Relaxed structures: amorphous Fe68B16Si16

A learned potential made each cell by melting and quenching, and DFT then relaxed it at 0 K.

A cell of the glass, with its volume free (16 B, 68 Fe and 16 Si atoms), relaxed in r2SCAN:
100
Lattice="10.2376 0 0 0 10.2376 0 0 0 10.2376" pbc="T T T"
Si 0.81 5.621 0.158
Fe 1.814 0.764 0.323
Fe 6.864 2.88 0.299
Fe 0.688 3.041 0.547
Fe 8.864 4.394 0.491
Fe 3.249 9.106 0.646
Si 3.24 4.958 0.774
Fe 7.179 0.498 0.994
Fe 4.727 6.823 0.98
Fe 9.785 0.252 1.168
B 9.692 8.44 1.28
Fe 4.614 0.868 1.359
Si 7.268 6.191 1.45
Si 5.551 8.979 1.518
Si 8.757 2.341 1.751
Fe 5.45 4.454 1.777
Fe 3.112 2.728 1.869
Fe 9.877 6.498 1.943
Fe 7.851 8.502 2.031
Fe 1.316 9.126 2.05
Fe 2.447 6.965 2.067
B 2.665 0.497 2.239
Fe 1.198 4.504 2.373
Fe 0.82 1.684 2.591
Fe 6.219 2.278 2.769
Fe 7.847 4.288 2.762
Fe 3.718 8.975 3.091
Fe 3.525 5.1 3.16
Fe 5.73 7.126 3.339
Fe 8.492 0.576 3.465
B 4.334 3.174 3.597
Fe 8.302 6.492 3.639
Fe 9.882 8.606 3.606
Fe 6.064 10.108 3.567
Fe 3.873 1.154 3.794
B 1.832 8.273 3.864
Fe 0.846 6.487 3.963
Fe 1.555 0.102 4.211
Fe 2.178 2.908 4.211
Si 5.909 4.562 4.176
Fe 9.943 4.298 4.345
Si 7.662 8.639 4.615
Fe 3.208 6.948 4.658
Fe 7.932 2.685 4.756
B 1.911 4.937 4.816
Si 0.077 1.889 4.877
B 7.907 4.806 4.864
B 4.964 0.323 5.362
Fe 5.44 2.371 5.37
Fe 3.779 4.203 5.411
Fe 5.399 8.452 5.4
Si 3.202 9.415 5.543
Fe 7.061 6.553 5.674
Fe 9.374 9.979 5.65
Fe 9.381 7.173 5.754
Fe 6.955 0.519 5.869
B 0.61 5.607 5.888
Fe 1.286 8.136 5.945
Si 4.836 6.144 6.047
Fe 3.292 1.446 6.335
Fe 1.257 3.533 6.497
Fe 6.28 4.351 6.616
Fe 8.961 4.694 6.627
Fe 1.089 0.421 6.665
B 7.164 2.396 6.698
Fe 9.26 2.129 6.944
Fe 2.505 5.678 6.904
Fe 3.59 7.76 7.141
Fe 7.637 8.972 7.168
Fe 4.947 9.892 7.364
Si 3.697 3.375 7.554
Fe 5.973 7.275 7.731
B 9.363 0.265 7.84
Si 8.24 6.877 7.824
Fe 10.068 8.556 7.796
B 1.692 7.597 7.935
Fe 5.577 2.037 7.984
Fe 0.36 6.083 7.965
Fe 1.483 1.926 8.422
Fe 7.781 3.407 8.383
Fe 2.413 9.501 8.396
Si 7.334 0.771 8.544
Si 10.181 3.716 8.58
B 5.79 3.928 8.642
Fe 4.449 5.538 8.551
B 8.746 5.188 8.798
Fe 2.182 4.337 8.981
B 0.417 0.013 9.082
Si 3.767 0.996 9.112
Si 4.549 8.237 9.199
Fe 6.769 5.509 9.432
Fe 2.692 6.821 9.496
Fe 9.253 1.712 9.566
Fe 8.706 9.381 9.626
B 5.681 1.285 9.895
Fe 6.828 8.015 9.921
Fe 4.512 3.178 10.038
Fe 0.857 8.273 10.017
B 2.565 2.64 10.068
Fe 8.963 6.912 10.051

A cell of the glass, with its volume free (16 B, 68 Fe and 16 Si atoms), relaxed in r2SCAN:
100
Lattice="10.227 0 0 0 10.227 0 0 0 10.227" pbc="T T T"
Fe 4.828 2.244 0.098
Fe 8.827 7.286 0.155
Si 0.023 2.405 0.28
Si 3.594 4.614 0.337
Fe 8.737 4.356 0.418
Fe 1.58 10.193 0.434
Fe 9.448 0.041 0.797
Si 6.923 5.849 0.805
Fe 4.371 7.259 0.785
B 7.787 8.94 0.866
Fe 6.418 3.648 1.083
Fe 1.195 4.416 1.064
Fe 0.981 7.689 1.182
Si 5.604 9.219 1.511
Si 7.992 1.959 1.557
Si 3.352 0.949 1.689
Fe 3.609 3.223 2.047
Fe 5.67 1.38 2.129
Si 9.116 6.132 2.11
Fe 2.706 6.074 2.313
Fe 7.015 7.552 2.313
Fe 3.198 8.843 2.259
Fe 1.415 2.127 2.379
Fe 5.181 5.537 2.38
Fe 9.393 3.616 2.514
Fe 9.267 8.533 2.511
Si 1.026 9.833 2.695
Fe 7.481 10.163 2.654
B 4.87 7.585 2.763
B 2.049 4.173 3.08
Fe 9.591 1.17 3.289
B 3.732 4.673 3.523
Fe 7.365 5.096 3.52
Fe 0.445 5.359 3.488
Fe 5.419 3.295 3.592
Fe 1.161 7.566 3.714
Fe 3.935 0.916 4.005
Fe 7.693 2.551 4.049
Fe 5.54 9.234 3.96
B 7.803 8.737 4.11
B 6.01 1.166 4.177
Si 0.477 3.184 4.448
Si 6.255 7.028 4.411
Fe 2.947 2.992 4.514
Fe 8.758 6.952 4.469
Fe 3.793 7.317 4.51
Si 2.482 9.301 4.683
Fe 1.385 1.123 4.772
Fe 9.953 9.389 4.789
Fe 2.37 5.497 4.888
Fe 7.79 0.44 5.062
Fe 4.971 5.165 5.109
B 6.787 4.045 5.271
B 0.264 6.265 5.277
Fe 9.017 4.49 5.375
Fe 5.367 2.523 5.806
Fe 5.609 0.088 6.057
Fe 9.654 1.876 6.181
Fe 1.521 7.585 6.223
Fe 7.767 8.481 6.229
Si 7.469 5.915 6.325
Fe 3.342 1.159 6.433
Si 3.281 3.904 6.509
Fe 3.796 8.711 6.517
Fe 0.92 4.754 6.597
B 1.122 0.58 6.683
Fe 5.623 7.245 6.744
Fe 7.613 3.062 6.968
Si 10.025 9.213 7.088
Fe 5.731 4.524 7.209
Fe 3.49 6.118 7.26
Fe 9.537 6.696 7.263
Si 7.868 0.661 7.47
Fe 1.654 2.363 7.576
B 4.349 10.179 7.889
B 1.397 6.4 7.967
Fe 5.709 1.6 8.103
B 7.523 7.462 8.052
B 2.428 7.807 8.112
Fe 6.211 9.284 8.107
Fe 9.71 3.681 8.159
Fe 2.237 9.946 8.269
Fe 4.111 3.396 8.487
Fe 10.208 0.872 8.622
B 3.607 1.384 8.594
Fe 1.994 4.429 8.745
Fe 7.73 5.381 8.693
Fe 4.278 8.029 8.756
Fe 8.548 9.158 8.932
B 6.252 3.542 8.992
Fe 0.589 8.24 9.081
Fe 8.055 2.317 9.344
Fe 5.213 5.636 9.279
Si 0.082 5.75 9.465
Fe 2.406 6.487 9.821
Fe 6.491 7.765 9.826
Fe 2.331 2.239 10.036
B 2.636 8.517 10.019
Fe 4.217 10.045 10.038
Fe 6.801 0.399 10.198

A cell of the glass, with its volume free (16 B, 68 Fe and 16 Si atoms), relaxed in r2SCAN:
100
Lattice="10.2625 0 0 0 10.2625 0 0 0 10.2625" pbc="T T T"
Fe 3.16 7.192 0.023
Fe 9.976 4.924 0.161
Si 2.073 4.961 0.195
Si 7.787 5.552 0.222
Fe 5.715 3.769 0.528
Fe 7.119 7.855 0.56
Fe 0.819 8.915 0.605
Fe 9.558 0.944 0.745
Fe 6.089 0.073 0.815
Fe 3.207 9.587 0.796
Fe 1.399 2.647 0.885
Si 4.05 1.537 0.971
B 9.647 3.163 1.156
B 1.245 0.583 1.425
Si 7.774 2.175 1.53
Fe 1.2 6.778 1.486
Si 4.977 7.971 1.492
Si 8.76 9.116 1.525
Fe 3.971 5.791 1.714
Fe 9.095 6.753 1.9
Fe 3.382 3.584 1.983
Fe 6.607 5.95 2.064
Fe 0.766 4.57 2.225
B 6.825 3.72 2.41
B 5.329 4.424 2.521
B 1.836 9.609 2.525
Fe 8.75 4.351 2.831
Fe 4.375 10.03 2.773
Fe 2.533 1.284 2.917
Fe 10.209 2.116 2.901
Fe 2.88 7.766 2.924
Fe 5.206 2.28 2.969
Fe 6.728 8.486 3.07
B 1.781 3.141 3.228
Fe 8.767 0.201 3.434
Fe 0.176 8.534 3.386
B 0.664 0.309 3.788
Fe 5.055 6.471 3.75
Si 6.344 0.376 3.9
Fe 7.564 2.363 3.893
B 4.391 4.46 3.881
Si 7.86 6.597 3.949
Fe 2.472 5.423 3.969
Fe 0.009 6.197 3.973
Fe 6.605 4.587 4.45
Fe 3.274 3.037 4.59
Fe 0.473 3.954 4.628
Si 4.83 8.678 4.64
Fe 2.333 9.394 4.635
B 1.609 7.314 4.723
B 8.715 3.659 4.967
Fe 4.029 0.727 5.135
Fe 1.534 1.683 5.212
Fe 8.223 8.772 5.204
Fe 9.386 1.644 5.281
Fe 5.601 2.464 5.422
B 0.022 7.725 5.434
B 7.352 1.105 5.593
Fe 3.47 7.008 5.633
Fe 6.336 7.037 5.752
Fe 0.153 9.805 5.779
Fe 4.6 4.878 5.9
Fe 8.508 5.493 5.943
Si 2.212 4.131 6.279
Fe 0.827 5.962 6.38
Fe 7.507 2.971 6.636
B 6.612 5.12 6.728
Fe 9.888 3.575 6.767
Fe 1.697 8.103 6.835
Fe 4.291 9.092 6.905
Fe 3.87 2.514 7.032
Fe 2.37 0.239 7.074
Fe 8.414 0.245 7.159
Fe 5.934 0.666 7.17
Fe 9.216 7.693 7.235
Si 6.818 8.732 7.331
Si 0.343 1.454 7.41
Si 4.904 6.893 7.646
Fe 3.052 5.513 8.128
B 2.342 2.005 8.177
Fe 5.216 4.544 8.194
Si 9.52 5.435 8.19
Fe 7.256 6.62 8.311
Fe 0.205 9.355 8.37
Fe 1.314 3.856 8.492
Si 5.588 2.412 8.74
Fe 7.499 4.109 8.722
Fe 3.961 0.686 8.944
Fe 1.141 6.763 8.888
Si 2.574 8.927 8.877
B 9.422 0.766 9.002
Fe 9.572 2.831 9.249
Fe 5.193 8.746 9.319
Fe 8.026 9.439 9.315
Fe 7.513 1.521 9.48
Fe 1.436 0.831 9.559
Fe 3.409 3.069 9.591
Fe 9.314 7.397 9.807
B 4.068 4.932 10.007
Fe 5.524 6.282 9.954

A cell of the glass, with its volume free (16 B, 68 Fe and 16 Si atoms), relaxed in r2SCAN:
100
Lattice="10.2581 0 0 0 10.2581 0 0 0 10.2581" pbc="T T T"
Fe 6.065 0.039 0.117
B 1.504 1.856 0.065
Si 9.973 3.253 0.05
Fe 7.774 4.386 0.191
Fe 2.178 4.903 0.193
Fe 4.963 8.061 0.209
B 8.457 6.355 0.322
Fe 10 7.796 0.324
Fe 7.59 8.191 0.255
Si 3.492 0.209 0.379
Si 6.053 2.482 0.459
Fe 3.312 2.711 0.507
Fe 4.988 4.666 0.502
Fe 10.161 1.08 1.098
Si 8.211 0.021 1.192
Si 3.643 6.43 1.442
Fe 6.6 6.396 1.514
Fe 9.797 5.032 1.583
Fe 2.842 8.644 1.664
Fe 1.129 2.986 1.902
B 6.555 4.153 1.94
Fe 8.442 2.711 2
Fe 1.221 6.775 1.965
Fe 10.116 9.203 2.246
Fe 6.451 1.131 2.444
Fe 4.912 2.924 2.378
Fe 6.845 8.926 2.432
Fe 2.043 0.568 2.521
Fe 8.836 7.182 2.53
Si 4.612 10.016 2.539
B 3.016 2.426 2.609
Fe 2.925 4.512 2.609
Fe 4.811 7.792 2.95
B 0.103 1.597 3.123
Fe 5.149 5.383 3.083
B 0.994 4.702 3.157
Fe 7.872 5.075 3.215
B 1.624 8.685 3.183
B 9.98 5.751 3.58
Fe 8.432 0.841 3.825
Fe 2.809 6.765 3.81
Fe 6.725 3.118 3.927
Si 6.843 7.109 3.939
Fe 9.592 3.564 4.013
Fe 4.139 1.406 4.179
Fe 1.813 2.921 4.24
Fe 0.424 7.592 4.328
Fe 0.487 10.015 4.397
Si 4.28 3.713 4.484
Fe 8.438 8.787 4.503
Fe 3.133 9.172 4.494
Fe 5.858 9.314 4.673
B 10.077 1.74 4.852
Si 6.35 1.232 5.195
B 7.937 4.203 5.205
Fe 1.223 5.304 5.203
Fe 6.216 5.264 5.163
Fe 8.801 6.211 5.265
Si 4.695 7.3 5.366
Si 2.204 0.879 5.481
Fe 8.237 2.314 6.034
Fe 3.565 5.332 5.972
Si 2.104 7.454 6.109
Fe 0.388 3.077 6.335
Fe 5.543 3.169 6.388
Fe 6.938 7.43 6.443
Fe 9.746 8.322 6.413
Fe 4.429 0.544 6.506
Fe 9.976 0.513 6.514
Fe 2.976 2.935 6.481
Fe 7.54 9.886 6.574
B 5.314 8.905 6.723
Fe 7.769 4.94 7.147
Si 10.142 5.334 7.184
B 1.441 1.573 7.27
Si 5.495 5.41 7.273
Fe 1.871 9.6 7.353
B 8.5 1.204 7.846
B 4.518 2.212 7.899
Fe 2.221 5.845 7.937
Fe 4.297 7.311 7.854
Fe 6.403 1.139 8.086
Fe 8.983 3.276 8.18
Fe 8.514 7.034 8.341
Si 0.572 7.845 8.417
Fe 1.39 3.519 8.54
Fe 3.904 4.191 8.491
Si 6.461 8.671 8.527
Fe 4.185 9.603 8.54
Fe 6.371 3.564 8.63
Fe 2.773 1.415 8.718
Fe 0.159 1.356 8.795
Fe 8.899 9.652 8.943
Fe 6.346 6.21 9.245
B 4.721 1.385 9.421
Fe 0.019 5.601 9.531
B 3.94 6.114 9.559
Fe 2.418 7.537 9.822
Fe 8.11 1.725 9.853
Fe 1.272 9.758 10.024
